Relaxed point defects in LuAlO3 (Pnma)

Each is one defect in a periodic cell, named by the atoms that it adds and removes. Nearby atoms may have rearranged, and its site needn't be the most stable one. Unless it was free, the lattice is the bulk crystal's, which may come from another functional.

One Lu vacancy (Al16Lu15O48, charge -3), loosely relaxed in r2SCAN:
79
Lattice="0 0 10.188 -5.3296 -7.3072 5.094 5.3296 -7.3072 5.094" pbc="T T T"
Al -2.655 -3.661 2.557
Lu -0.325 -1.768 2.616
O 1.062 -3.31 3.548
O -1.567 -3.255 4.05
O -0.196 -5.483 4.598
Al -5.302 -7.269 5.145
Al -0.011 -3.648 5.081
Lu 3.076 -5.483 5.247
Lu -2.379 -5.48 5.25
O 0.157 -1.824 5.589
O -3.661 -7.074 6.016
O 1.57 -6.936 6.095
O 1.569 -4.027 6.097
O -1.066 -6.967 6.609
O 4.19 -7.041 6.553
O -1.065 -3.997 6.609
O -2.527 -9.143 7.156
O 2.803 -9.146 7.18
Lu 0.296 -5.484 7.55
Al -2.772 -7.268 7.636
Al 2.689 -7.292 7.62
Lu -0.362 -9.131 7.724
Lu -0.362 -1.831 7.725
O -2.72 -5.482 8.069
O 2.477 -5.482 8.095
O 1.066 -10.59 8.644
O -4.197 -7.768 8.723
O 1.075 -7.661 8.655
O 1.075 -3.303 8.655
O -1.586 -10.588 9.146
O -1.59 -7.666 9.172
O 3.745 -7.646 9.167
O -1.59 -3.299 9.171
O -0.127 -12.789 9.667
O -0.155 -5.482 9.701
Lu -2.985 -9.157 10.114
Lu 2.322 -9.145 10.109
Al -5.291 -7.275 10.147
Al 0.027 -11.002 10.24
Al 0.002 -7.298 10.189
Lu -2.364 -5.484 10.19
Lu 3.068 -5.481 10.212
Al 0.002 -3.666 10.188
O 0.149 -9.107 10.665
O 0.149 -1.856 10.665
O 1.667 -11.197 11.111
O -3.702 -6.951 11.222
O 1.608 -6.921 11.197
O 1.607 -4.042 11.198
O -1.14 -11.231 11.646
O 4.254 -6.978 11.732
O -1.065 -6.934 11.717
O -1.066 -4.029 11.716
O 2.803 -9.128 12.25
O -2.527 -9.126 12.273
Al -2.64 -10.979 12.714
Al 2.558 -11.003 12.729
Al -2.655 -7.304 12.745
Al 2.67 -7.302 12.736
Lu 0.348 -5.484 12.659
Al 2.672 -3.662 12.736
Lu -0.325 -9.192 12.804
O -2.814 -5.482 13.266
O 2.52 -5.482 13.254
O -4.263 -7.682 13.737
O 1.061 -7.654 13.735
O 1.133 -10.505 13.818
O -1.569 -7.71 14.24
O 3.743 -7.684 14.24
O -1.582 -10.626 14.26
O -0.102 -12.789 14.981
Al 0.04 -10.997 15.241
Lu -3.007 -9.128 15.203
Lu 2.343 -9.113 15.209
Al -0.01 -7.318 15.269
O 0.157 -9.141 15.778
O 1.629 -11.321 16.316
O -1.075 -11.294 16.825
Lu 0.342 -12.79 17.688

One Lu vacancy (Al16Lu15O48, charge -2, atomic moments summing to 0.9 μB), loosely relaxed in r2SCAN:
79
Lattice="0 0 10.188 -5.3296 -7.3072 5.094 5.3296 -7.3072 5.094" pbc="T T T"
Al -2.648 -3.659 2.55
Lu -0.319 -1.793 2.629
O 1.071 -3.311 3.559
O -1.565 -3.256 4.047
O -0.189 -5.482 4.599
Al -5.276 -7.267 5.114
Al -0.009 -3.651 5.087
Lu -2.371 -5.483 5.25
Lu 3.043 -5.48 5.192
O 0.153 -1.824 5.587
O -3.666 -7.07 6.021
O 1.582 -6.937 6.1
O 1.579 -4.026 6.102
O 4.188 -7.012 6.544
O -1.065 -6.972 6.611
O -1.066 -3.992 6.611
O -2.531 -9.145 7.171
O 2.82 -9.122 7.158
Al -2.769 -7.262 7.639
Al 2.66 -7.295 7.643
Lu 0.281 -5.484 7.556
Al 2.663 -3.669 7.641
Lu -0.364 -9.123 7.724
Lu -0.363 -1.839 7.723
O -2.719 -5.483 8.075
O 2.478 -5.482 8.097
O 1.077 -10.583 8.63
O -4.209 -7.757 8.714
O 1.072 -7.667 8.662
O 1.073 -3.299 8.663
O -1.586 -10.603 9.169
O -1.587 -7.665 9.174
O 3.75 -7.645 9.161
O -1.585 -3.3 9.172
O -0.124 -12.789 9.663
O -0.147 -5.482 9.714
Lu -2.993 -9.137 10.102
Lu 2.328 -9.145 10.117
Al 0.052 -11.005 10.21
Al -5.295 -7.286 10.15
Al -0.002 -7.306 10.194
Lu -2.358 -5.482 10.193
Lu 3.053 -5.483 10.217
Al -0.002 -3.659 10.194
O 0.143 -9.126 10.673
O 0.143 -1.838 10.672
O 1.663 -11.2 11.116
O -3.701 -6.954 11.217
O 1.606 -6.931 11.198
O 1.606 -4.032 11.198
O -1.141 -11.262 11.639
O 4.255 -6.978 11.734
O -1.062 -6.941 11.722
O -1.062 -4.022 11.722
O -2.51 -9.149 12.253
O 2.799 -9.126 12.267
Al 2.56 -11.011 12.733
Al -2.648 -7.306 12.738
Al 2.666 -7.302 12.735
Lu 0.336 -5.483 12.657
Al 2.667 -3.662 12.736
Lu -0.32 -9.168 12.818
O 2.513 -5.482 13.23
O -2.809 -5.482 13.262
O -4.254 -7.689 13.721
O 1.071 -7.653 13.747
O 1.121 -10.516 13.808
O -1.566 -7.708 14.237
O -1.579 -10.628 14.255
O 3.743 -7.667 14.265
O -0.109 -12.79 14.983
Al 0.035 -10.986 15.245
Lu -3.002 -9.123 15.21
Lu 2.336 -9.137 15.195
Al -0.008 -7.314 15.276
O 0.154 -9.14 15.775
O 1.627 -11.318 16.312
O -1.076 -11.292 16.825
Lu 0.35 -12.79 17.681

One Al vacancy (Al15Lu16O48, charge -3), loosely relaxed in r2SCAN:
79
Lattice="0 0 10.188 -5.3296 -7.3072 5.094 5.3296 -7.3072 5.094" pbc="T T T"
Lu -0.339 -1.74 2.473
O 1.048 -3.263 3.55
O -1.581 -3.284 4.064
O -0.167 -5.475 4.634
Al -0.008 -3.627 5.103
Al 0 -0.002 5.094
Lu 3.184 -5.689 5.181
Lu -2.36 -5.501 5.154
O 0.151 -1.825 5.667
O 1.582 -6.975 6.128
O 1.627 -4.055 6.078
O -3.57 -6.963 6.17
O -1.103 -4.047 6.6
O -1.004 -6.985 6.656
O 4.161 -6.976 6.793
O -2.506 -9.155 7.138
O 2.791 -9.15 7.181
Lu 0.345 -5.448 7.508
Al -2.663 -3.655 7.64
Al 2.666 -3.655 7.64
Lu -0.328 -9.155 7.682
Al -2.609 -7.316 7.663
Al 2.634 -7.304 7.71
Lu -0.366 -1.69 7.913
O -2.799 -5.485 8.145
O 2.454 -5.47 8.181
O 1.058 -3.287 8.613
O 1.095 -10.564 8.672
O -4.261 -7.698 8.653
O 1.065 -7.701 8.681
O -1.579 -10.538 9.151
O -1.58 -7.698 9.176
O -1.611 -3.313 9.161
O 3.698 -7.671 9.255
O -0.161 -5.493 9.657
O -0.094 -12.654 9.754
Lu -3.036 -9.155 10.093
Lu 2.34 -9.164 10.111
Al -0.021 -10.913 10.202
Al 0.002 -7.309 10.187
Al 0.023 -3.703 10.172
Lu -2.338 -5.452 10.264
Lu 3.037 -5.463 10.281
O 0.097 -1.962 10.619
O 0.163 -9.124 10.717
O -3.696 -6.946 11.12
O 1.612 -11.305 11.213
O 1.582 -6.918 11.199
O 1.58 -4.078 11.224
O -1.063 -6.916 11.693
O 4.263 -6.918 11.723
O -1.092 -4.053 11.702
O -1.057 -11.329 11.76
O -2.453 -9.148 12.194
O 2.801 -9.132 12.228
Lu 0.365 -12.926 12.464
Al -2.631 -7.313 12.663
Al 2.611 -7.302 12.713
Lu 0.33 -5.463 12.693
Al -2.664 -3.655 12.734
Al 2.665 -3.655 12.734
Lu -0.342 -9.169 12.865
O -2.788 -5.466 13.193
O 2.507 -5.462 13.237
O -4.158 -7.64 13.581
O 1.005 -7.633 13.718
O 1.104 -10.572 13.774
O 3.573 -7.652 14.206
O -1.581 -7.643 14.247
O -1.624 -10.561 14.296
O -0.15 -12.792 14.709
Lu 2.363 -9.115 15.218
Lu -3.183 -8.929 15.193
Al 0.009 -10.99 15.271
Al 0.001 -7.308 15.281
O 0.169 -9.142 15.74
O 1.584 -11.332 16.31
O -1.047 -11.353 16.825
Lu 0.341 -12.874 17.9

One Al vacancy (Al15Lu16O48, charge -2, atomic moments summing to 0.9 μB), loosely relaxed in r2SCAN:
79
Lattice="0 0 10.188 -5.3296 -7.3072 5.094 5.3296 -7.3072 5.094" pbc="T T T"
Lu -0.336 -1.764 2.51
O 1.052 -3.266 3.554
O -1.579 -3.286 4.064
O -0.165 -5.474 4.64
Al -0.006 -3.625 5.106
Al 0 -0.002 5.094
Lu 3.158 -5.662 5.162
Lu -2.356 -5.498 5.167
O 0.149 -1.821 5.663
O 1.588 -6.975 6.122
O 1.625 -4.052 6.084
O -3.581 -6.967 6.162
O -1.1 -4.04 6.603
O -1.005 -6.984 6.655
O 4.164 -6.967 6.792
O -2.503 -9.155 7.149
O 2.796 -9.15 7.17
Lu 0.34 -5.448 7.509
Al -2.665 -3.655 7.639
Al 2.666 -3.655 7.64
Lu -0.325 -9.156 7.682
Al -2.607 -7.314 7.661
Al 2.612 -7.322 7.702
Lu -0.386 -1.716 7.89
O -2.793 -5.485 8.145
O 2.468 -5.479 8.162
O 1.062 -3.282 8.622
O 1.093 -10.567 8.671
O -4.257 -7.691 8.657
O 1.062 -7.703 8.68
O -1.577 -10.55 9.153
O -1.584 -7.696 9.18
O 3.711 -7.672 9.228
O -1.605 -3.308 9.162
O -0.11 -12.658 9.733
O -0.16 -5.493 9.656
Lu -3.034 -9.159 10.098
Lu 2.339 -9.162 10.108
Al -0.015 -10.91 10.204
Al 0.001 -7.308 10.187
Al 0.017 -3.707 10.17
Lu -2.338 -5.454 10.265
Lu 3.034 -5.459 10.277
O 0.112 -1.958 10.638
O 0.161 -9.124 10.719
O -3.709 -6.945 11.148
O 1.607 -11.309 11.21
O 1.585 -6.921 11.196
O 1.579 -4.065 11.221
O -1.061 -6.913 11.694
O 4.26 -6.925 11.72
O -1.091 -4.051 11.703
O -1.061 -11.334 11.751
O -2.467 -9.137 12.213
O 2.795 -9.132 12.23
Lu 0.388 -12.9 12.485
Al -2.608 -7.294 12.673
Al 2.609 -7.303 12.713
Lu 0.328 -5.46 12.692
Al -2.664 -3.655 12.734
Al 2.666 -3.655 12.734
Lu -0.337 -9.17 12.866
O -2.794 -5.467 13.204
O 2.504 -5.462 13.225
O -4.162 -7.65 13.582
O 1.006 -7.633 13.719
O 1.102 -10.576 13.771
O 3.583 -7.651 14.21
O -1.623 -10.565 14.291
O -1.585 -7.641 14.253
O -0.148 -12.796 14.714
Lu 2.358 -9.12 15.209
Lu -3.155 -8.957 15.212
Al 0.008 -10.991 15.268
Al 0.001 -7.308 15.281
O 0.167 -9.143 15.734
O 1.58 -11.332 16.311
O -1.05 -11.35 16.82
Lu 0.337 -12.851 17.864

One interstitial O atom (Al16Lu16O49, charge -2), loosely relaxed in r2SCAN:
81
Lattice="0 0 10.188 -5.3296 -7.3072 5.094 5.3296 -7.3072 5.094" pbc="T T T"
Lu -0.216 -1.738 2.519
Al 2.653 -3.649 2.561
O 1.118 -3.272 3.562
O -1.369 -3.037 3.667
O -0.277 -5.439 4.671
Al -0.049 -7.28 5.094
Lu -2.593 -5.642 5.091
Lu 2.987 -5.442 5.169
Al -0.264 -3.619 5.203
O -2.082 -3.722 5.613
O 0.079 -1.801 5.629
O 1.571 -6.909 6.069
O 1.623 -3.983 6.077
O -3.831 -7.061 6.186
O -1.125 -6.961 6.617
O 4.238 -6.912 6.582
O 2.821 -9.075 7.014
O -2.529 -9.134 7.187
O -0.625 -3.868 7.163
Lu 0.384 -5.581 7.537
Al -2.565 -3.711 7.47
Al 2.675 -7.322 7.595
Al 2.643 -3.633 7.633
Al -2.663 -7.308 7.676
Lu -0.329 -9.157 7.755
Lu -0.332 -1.83 7.817
O -2.804 -5.492 8.099
O 2.536 -5.484 8.12
O 1.092 -7.687 8.624
O 1.139 -10.606 8.68
O -4.242 -7.643 8.725
O 1.21 -3.221 8.763
O 3.76 -7.601 9.136
O -1.564 -10.597 9.17
O -1.579 -7.7 9.188
O -1.658 -3.302 9.25
O -0.16 -12.798 9.623
O -0.113 -5.501 9.657
Lu -3.074 -9.206 10.107
Lu 2.453 -9.163 10.071
Al 0.004 -3.673 10.144
Al -0.013 -10.981 10.215
Al 0.034 -7.317 10.192
Al 5.316 -7.307 10.225
Lu -2.306 -5.445 10.234
Lu 2.981 -5.464 10.266
O 0.126 -1.826 10.562
O 0.215 -9.149 10.664
O -3.735 -6.934 11.209
O 1.598 -6.924 11.197
O 1.585 -4.006 11.226
O 1.231 -11.553 11.386
O -1.066 -4.078 11.605
O -1.174 -11.321 11.708
O -1.045 -6.943 11.706
O 4.235 -6.92 11.729
O -2.501 -9.112 12.234
O 2.776 -9.114 12.304
Al -2.597 -3.581 12.644
Lu 0.246 -12.795 12.747
Al -2.637 -7.303 12.686
Al 2.644 -7.288 12.722
Lu 0.282 -5.415 12.724
Lu -0.311 -9.159 12.784
O -2.763 -5.442 13.141
O 2.482 -5.47 13.223
O 1.021 -7.622 13.741
O 1.04 -10.584 13.79
O -4.206 -7.595 13.77
O -1.604 -7.667 14.245
O -1.569 -10.602 14.265
O 3.713 -7.644 14.256
O -0.147 -12.767 14.902
Lu 2.283 -9.132 15.101
Lu -2.985 -9.135 15.214
Al -0.01 -10.926 15.295
Al 5.29 -7.293 15.253
O 0.112 -9.103 15.788
O 1.579 -11.292 16.301
O -1.082 -11.289 16.834
Lu 0.373 -12.762 17.689

One interstitial O atom (Al16Lu16O49, charge -1, atomic moments summing to 0.9 μB), loosely relaxed in r2SCAN:
81
Lattice="0 0 10.188 -5.3296 -7.3072 5.094 5.3296 -7.3072 5.094" pbc="T T T"
Lu -0.304 -1.757 2.533
O 1.113 -3.254 3.546
O -1.468 -3.095 3.729
O -0.21 -5.467 4.549
Al -0.057 -3.632 4.953
Lu -2.497 -5.593 5.08
Lu 2.985 -5.45 5.169
O 0.118 -1.82 5.585
O -1.665 -3.775 5.791
O 1.57 -6.925 6.061
O 1.516 -4.021 6.096
O -3.798 -6.986 6.153
O -1.131 -6.902 6.577
O 4.241 -6.924 6.606
O 2.791 -9.088 7.034
O -2.515 -9.119 7.169
O -0.82 -3.896 7.488
Al 2.661 -7.329 7.617
Lu 0.378 -5.594 7.552
Al 2.624 -3.636 7.629
Lu -0.323 -9.16 7.734
Al -2.674 -7.289 7.652
Al -2.656 -3.677 7.676
Lu -0.311 -1.779 7.748
O -2.861 -5.49 8.149
O 2.524 -5.482 8.103
O 1.069 -7.663 8.612
O 1.134 -10.608 8.685
O -4.262 -7.662 8.679
O 1.162 -3.219 8.74
O -1.576 -10.59 9.161
O -1.572 -7.674 9.152
O 3.719 -7.652 9.158
O -1.735 -3.297 9.429
O -0.15 -12.78 9.667
O -0.105 -5.491 9.697
Lu -3.028 -9.131 10.079
Al -0.01 -10.961 10.197
Lu 2.465 -9.252 10.15
Al 0.036 -7.326 10.171
Al 5.311 -7.307 10.183
Lu 2.98 -5.473 10.248
Al -0.015 -3.647 10.174
Lu -2.307 -5.444 10.272
O 0.148 -1.807 10.606
O 0.203 -9.14 10.652
O -3.749 -6.948 11.188
O 1.607 -6.946 11.196
O 1.595 -4.006 11.216
O 1.398 -11.413 11.302
O -1.158 -11.312 11.689
O -1.062 -6.977 11.691
O 4.246 -6.947 11.716
O -1.047 -4.068 11.678
O -2.536 -9.126 12.22
O 2.797 -9.132 12.341
Lu 0.324 -5.489 12.617
Lu 0.285 -12.761 12.68
Al -2.663 -7.306 12.688
Al 2.657 -7.294 12.727
Lu -0.346 -9.143 12.777
O -2.794 -5.459 13.131
O 2.505 -5.471 13.215
O 1.03 -7.641 13.72
O 1.03 -10.587 13.764
O -4.226 -7.598 13.762
O -1.584 -10.597 14.243
O -1.618 -7.667 14.229
O 3.727 -7.626 14.26
O -0.175 -12.782 14.828
Lu 2.258 -9.076 15.136
Lu -2.989 -9.141 15.209
Al -0.047 -7.272 15.246
Al -0.022 -10.943 15.279
Al 5.306 -7.289 15.266
O 0.088 -9.102 15.764
O 1.538 -11.312 16.308
O -1.087 -11.304 16.813
Lu 0.346 -12.772 17.707
Al 2.693 -10.909 17.728
Al -2.667 -10.954 17.822

One interstitial Lu atom (Al16Lu17O48, charge +3), relaxed in r2SCAN:
81
Lattice="0 0 10.188 -5.3296 -7.3072 5.094 5.3296 -7.3072 5.094" pbc="T T T"
Lu -0.297 -1.786 2.608
O 1.105 -3.237 3.577
O -1.545 -3.303 4.024
O -0.017 -5.492 4.569
Lu -2.115 -5.492 4.989
Lu 2.965 -5.491 5.075
Al 0.058 -3.625 5.058
O 0.16 -1.801 5.506
O -3.544 -7.059 5.904
O 1.606 -6.963 6.099
O 1.605 -4.018 6.1
O -1.006 -7.021 6.563
O 4.306 -6.882 6.595
O -1.007 -3.961 6.561
O 2.842 -9.136 7.149
O -2.542 -9.122 7.166
Al 2.47 -7.438 7.615
Al -2.57 -7.345 7.606
Lu 0.194 -5.492 7.568
Al -2.576 -3.641 7.605
Al 2.465 -3.543 7.617
Al -2.706 -10.896 7.678
Lu -0.345 -9.17 7.655
Lu -0.35 -1.815 7.651
O -2.615 -5.493 7.961
O 2.294 -5.489 8.228
O 1.069 -10.617 8.586
O -4.29 -7.48 8.561
O 1.04 -7.748 8.669
O 1.037 -3.233 8.669
O -1.576 -7.672 9.133
O 3.727 -7.533 9.124
O -1.577 -3.314 9.131
O -1.621 -10.628 9.184
O -0.075 -12.801 9.722
O -0.137 -5.492 9.727
Al -0.03 -10.913 10.06
Lu 2.344 -9.155 10.093
Lu -2.967 -9.093 10.101
Al -0.033 -0.073 10.055
Al -5.292 -7.323 10.244
Al -0.015 -7.346 10.177
Lu -2.328 -5.492 10.215
Al -0.016 -3.638 10.177
O 0.141 -9.182 10.654
Lu 2.902 -5.492 10.694
O 0.139 -1.801 10.655
O 1.781 -11.236 11.002
O -3.693 -7 11.174
O 1.542 -7.037 11.238
O 1.541 -3.946 11.238
O -1.019 -11.409 11.686
O -1.082 -6.982 11.674
O -1.084 -4.003 11.672
O 4.241 -7.044 11.785
Lu 0.878 -12.805 11.92
O -2.488 -9.156 12.241
O 2.785 -9.17 12.258
Lu 0.268 -5.491 12.596
Al -2.635 -7.333 12.698
Al -2.636 -3.653 12.699
Lu -0.297 -9.199 12.795
Al 2.622 -7.396 12.773
O -2.763 -5.493 13.143
O 2.504 -5.492 13.091
Lu -1.065 -12.794 13.372
O 1.04 -10.808 13.661
O -4.264 -7.675 13.676
O 1.103 -7.747 13.765
O -1.603 -10.754 14.217
O -1.545 -7.683 14.212
O 3.706 -7.666 14.278
O -0.143 -12.799 15.201
Lu 2.362 -9.2 15.196
Lu -2.986 -9.135 15.189
Al 0.058 -7.36 15.247
Al 0.038 -10.966 15.341
O 0.162 -9.182 15.698
O 1.635 -11.292 16.272
O -1.089 -11.248 16.879
Lu 0.389 -12.801 17.694

One interstitial Lu atom (Al16Lu17O48, charge +2, atomic moments summing to 1.1 μB), loosely relaxed in r2SCAN:
81
Lattice="0 0 10.188 -5.3296 -7.3072 5.094 5.3296 -7.3072 5.094" pbc="T T T"
Al 2.63 -3.607 2.584
Lu -0.297 -1.781 2.602
O 1.091 -3.248 3.564
O -1.548 -3.287 4.027
O -0.054 -5.493 4.569
Lu -2.14 -5.492 5.029
Lu 2.979 -5.49 5.116
Al 0.044 -3.629 5.053
O 0.159 -1.816 5.53
O -3.57 -7.146 5.905
O 1.602 -6.988 6.064
O 1.6 -3.995 6.066
O -1.022 -7.01 6.566
O 4.297 -6.915 6.585
O -1.023 -3.974 6.564
O -2.541 -9.135 7.168
O 2.848 -9.116 7.165
Al 2.516 -7.382 7.594
Al -2.614 -7.349 7.603
Lu 0.225 -5.491 7.558
Al -2.614 -3.636 7.602
Al 2.515 -3.602 7.595
Lu -0.352 -9.138 7.667
Lu -0.352 -1.845 7.666
O -2.687 -5.493 7.934
O 2.344 -5.491 8.075
O 1.061 -10.591 8.583
O 1.051 -7.704 8.649
O -4.283 -7.534 8.609
O 1.05 -3.279 8.651
O -1.592 -7.66 9.128
O -1.591 -3.327 9.126
O -1.621 -10.614 9.179
O 3.748 -7.528 9.153
O -0.083 -12.8 9.698
O -0.155 -5.493 9.712
Al -0.036 -10.876 10.056
Lu -2.972 -9.106 10.111
Lu 2.347 -9.121 10.084
Al -0.038 -0.108 10.056
Al -0.024 -7.327 10.17
Lu -2.361 -5.492 10.191
Al -0.025 -3.658 10.169
Al -5.28 -7.344 10.282
O 0.125 -9.143 10.634
Lu 2.902 -5.49 10.619
O 0.122 -1.84 10.633
O 1.759 -11.147 11
O -3.671 -7.029 11.196
O 1.543 -7.018 11.229
O 1.542 -3.964 11.231
O -1.032 -11.376 11.677
O -1.083 -6.972 11.679
O -1.084 -4.015 11.677
Lu 0.833 -12.8 11.802
O 4.241 -7.043 11.791
O -2.484 -9.175 12.259
O 2.789 -9.157 12.262
Lu 0.278 -5.492 12.605
Al -2.631 -7.341 12.711
Al -2.632 -3.643 12.711
Lu -0.3 -9.205 12.79
Al 2.629 -7.377 12.771
O 2.502 -5.492 13.132
O -2.78 -5.493 13.17
Lu -0.927 -12.798 13.467
O 1.048 -10.757 13.705
O -4.27 -7.701 13.676
O 1.09 -7.736 13.749
O -1.582 -10.761 14.246
O -1.549 -7.698 14.217
O 3.708 -7.677 14.273
Lu -2.987 -9.171 15.178
Lu 2.359 -9.188 15.204
Al 0.045 -7.356 15.24
O -0.028 -12.799 15.293
Al 0.05 -10.946 15.377
O 0.161 -9.168 15.719
O 1.658 -11.263 16.292
O -1.09 -11.248 16.884
Lu 0.383 -12.799 17.694

One interstitial Al atom (Al17Lu16O48, charge +3), loosely relaxed in r2SCAN:
81
Lattice="0 0 10.188 -5.3296 -7.3072 5.094 5.3296 -7.3072 5.094" pbc="T T T"
Al -2.676 -3.669 2.602
Lu -0.324 -1.859 2.669
O 1.124 -3.25 3.575
O -1.535 -3.366 4.133
O 0.16 -5.482 4.638
Lu 2.848 -5.482 5.141
Al 0.142 -3.579 5.103
Lu -1.779 -5.486 5.367
O 0.191 -1.798 5.556
O -3.754 -6.77 5.934
O 1.644 -7.013 6.149
O 1.642 -3.948 6.148
O 4.26 -6.961 6.583
O -0.95 -6.962 6.675
O -0.952 -4.002 6.671
O -2.534 -9.04 7.097
O 2.808 -9.174 7.235
Al -2.678 -10.901 7.627
Al -2.663 -7.281 7.649
Al 2.699 -7.332 7.646
Al -2.663 -3.678 7.648
Lu -0.332 -9.086 7.686
Lu 0.446 -5.479 7.683
Lu -0.331 -1.879 7.686
O -2.811 -5.481 8.038
O 2.603 -5.481 8.118
O -4.265 -7.599 8.619
O 1.016 -10.619 8.714
O 1.084 -7.648 8.684
O 1.087 -3.316 8.685
O -1.632 -10.473 9.128
O 3.765 -7.68 9.148
O -1.595 -7.606 9.182
O -1.594 -3.355 9.181
O -0.377 -12.793 9.52
Al 1.26 -12.766 9.839
O -0.114 -5.48 9.772
Lu 2.332 -9.132 10.065
Al -0.208 -10.757 10.175
Lu -2.966 -9.038 10.164
Al -0.003 -7.293 10.218
Al 5.303 -7.335 10.167
Lu -2.317 -5.479 10.23
Al -0.002 -3.666 10.218
Lu 2.936 -5.478 10.285
O 0.129 -9.087 10.714
O 0.129 -1.869 10.71
O 1.579 -11.482 11.042
O 1.575 -6.966 11.227
O -3.736 -6.914 11.248
O 1.574 -3.992 11.228
O -1.071 -11.31 11.675
O 4.209 -7.026 11.682
O -1.119 -6.902 11.768
O -1.117 -4.057 11.766
O 2.797 -9.225 12.192
O -2.517 -9.096 12.326
Lu 0.387 -5.48 12.617
Al -2.631 -10.938 12.738
Al 2.653 -7.367 12.721
Lu 0.245 -12.788 12.764
Al -2.679 -7.295 12.791
Lu -0.324 -9.1 12.862
O 2.562 -5.48 13.166
O -2.983 -5.481 13.526
O 1.066 -10.669 13.717
O -4.311 -7.663 13.796
O 1.126 -7.71 13.763
O -1.563 -10.59 14.24
O 3.7 -7.794 14.223
O -1.534 -7.598 14.323
O -0.162 -12.788 14.917
Lu -2.999 -9.137 15.155
Al -0.025 -10.934 15.263
Lu 2.369 -9.231 15.258
Al 5.132 -7.498 15.263
Al 0.145 -7.384 15.291
O 0.193 -9.163 15.744
O 1.594 -11.356 16.346
O -1.121 -11.242 16.776
Lu 0.202 -12.789 17.481

One interstitial Al atom (Al17Lu16O48, charge +2, atomic moments summing to 0.8 μB), loosely relaxed in r2SCAN:
81
Lattice="0 0 10.188 -5.3296 -7.3072 5.094 5.3296 -7.3072 5.094" pbc="T T T"
Lu -0.329 -1.869 2.653
O 1.101 -3.286 3.574
O -1.553 -3.342 4.111
Al -3.86 -5.415 4.582
O 0.036 -5.482 4.696
Al 0.086 -3.601 5.095
Al -0.024 -0.034 5.05
Lu 2.918 -5.485 5.157
O 0.17 -1.808 5.542
Lu -1.831 -5.486 5.732
O -3.785 -6.825 6.024
O 1.636 -6.993 6.136
O 1.634 -3.97 6.136
O 4.242 -6.94 6.586
O -0.941 -7.111 6.745
O -0.943 -3.856 6.743
O -2.553 -9.103 7.135
O 2.807 -9.17 7.21
Al -2.684 -10.933 7.634
Al 2.689 -7.334 7.646
Lu -0.329 -9.125 7.692
Al -2.683 -7.356 7.693
Lu 0.443 -5.483 7.652
Lu -0.33 -1.837 7.697
O -2.742 -5.482 8.024
O 2.572 -5.483 8.125
O -4.278 -7.615 8.611
O 1.066 -10.669 8.724
O 1.092 -7.67 8.692
O 1.092 -3.3 8.691
O -1.611 -10.532 9.145
O 3.757 -7.688 9.14
O -1.615 -7.645 9.21
O -1.613 -3.318 9.209
O -0.243 -12.788 9.559
O -0.13 -5.481 9.732
Lu 2.343 -9.149 10.086
Al -0.152 -10.815 10.203
Lu -2.989 -9.09 10.164
Al -0.004 -7.301 10.215
Al -0.003 -3.659 10.214
Lu -2.313 -5.482 10.259
Lu 2.941 -5.48 10.281
O 0.136 -9.106 10.703
O 0.138 -1.849 10.698
O 1.541 -11.42 11.135
O -3.752 -6.969 11.176
O 1.566 -6.945 11.228
O 1.565 -4.015 11.229
O -1.092 -11.331 11.683
O 4.202 -7.019 11.667
O -1.097 -6.914 11.748
O -1.094 -4.045 11.745
O 2.777 -9.165 12.234
O -2.517 -9.102 12.302
Lu 0.294 -12.791 12.7
Al -2.643 -10.937 12.74
Al 2.648 -7.335 12.73
Lu 0.348 -5.483 12.682
Al -2.659 -3.679 12.75
Al 2.645 -10.914 12.787
Al -2.666 -7.284 12.758
Lu -0.33 -9.087 12.851
O -3.005 -5.481 13.165
O 2.551 -5.48 13.191
O 1.053 -10.654 13.71
O 1.104 -7.674 13.763
O -4.266 -7.628 13.796
O -1.573 -10.585 14.236
O 3.722 -7.73 14.241
O -1.55 -7.623 14.301
O -0.162 -12.789 14.875
Al -0.021 -10.93 15.241
Lu -2.99 -9.115 15.172
Lu 2.347 -9.174 15.256
Al 0.089 -7.363 15.285
Al 5.203 -7.432 15.284
O 0.174 -9.156 15.729
O 1.576 -11.303 16.276
O -1.123 -11.252 16.766
Lu 0.213 -12.798 17.431
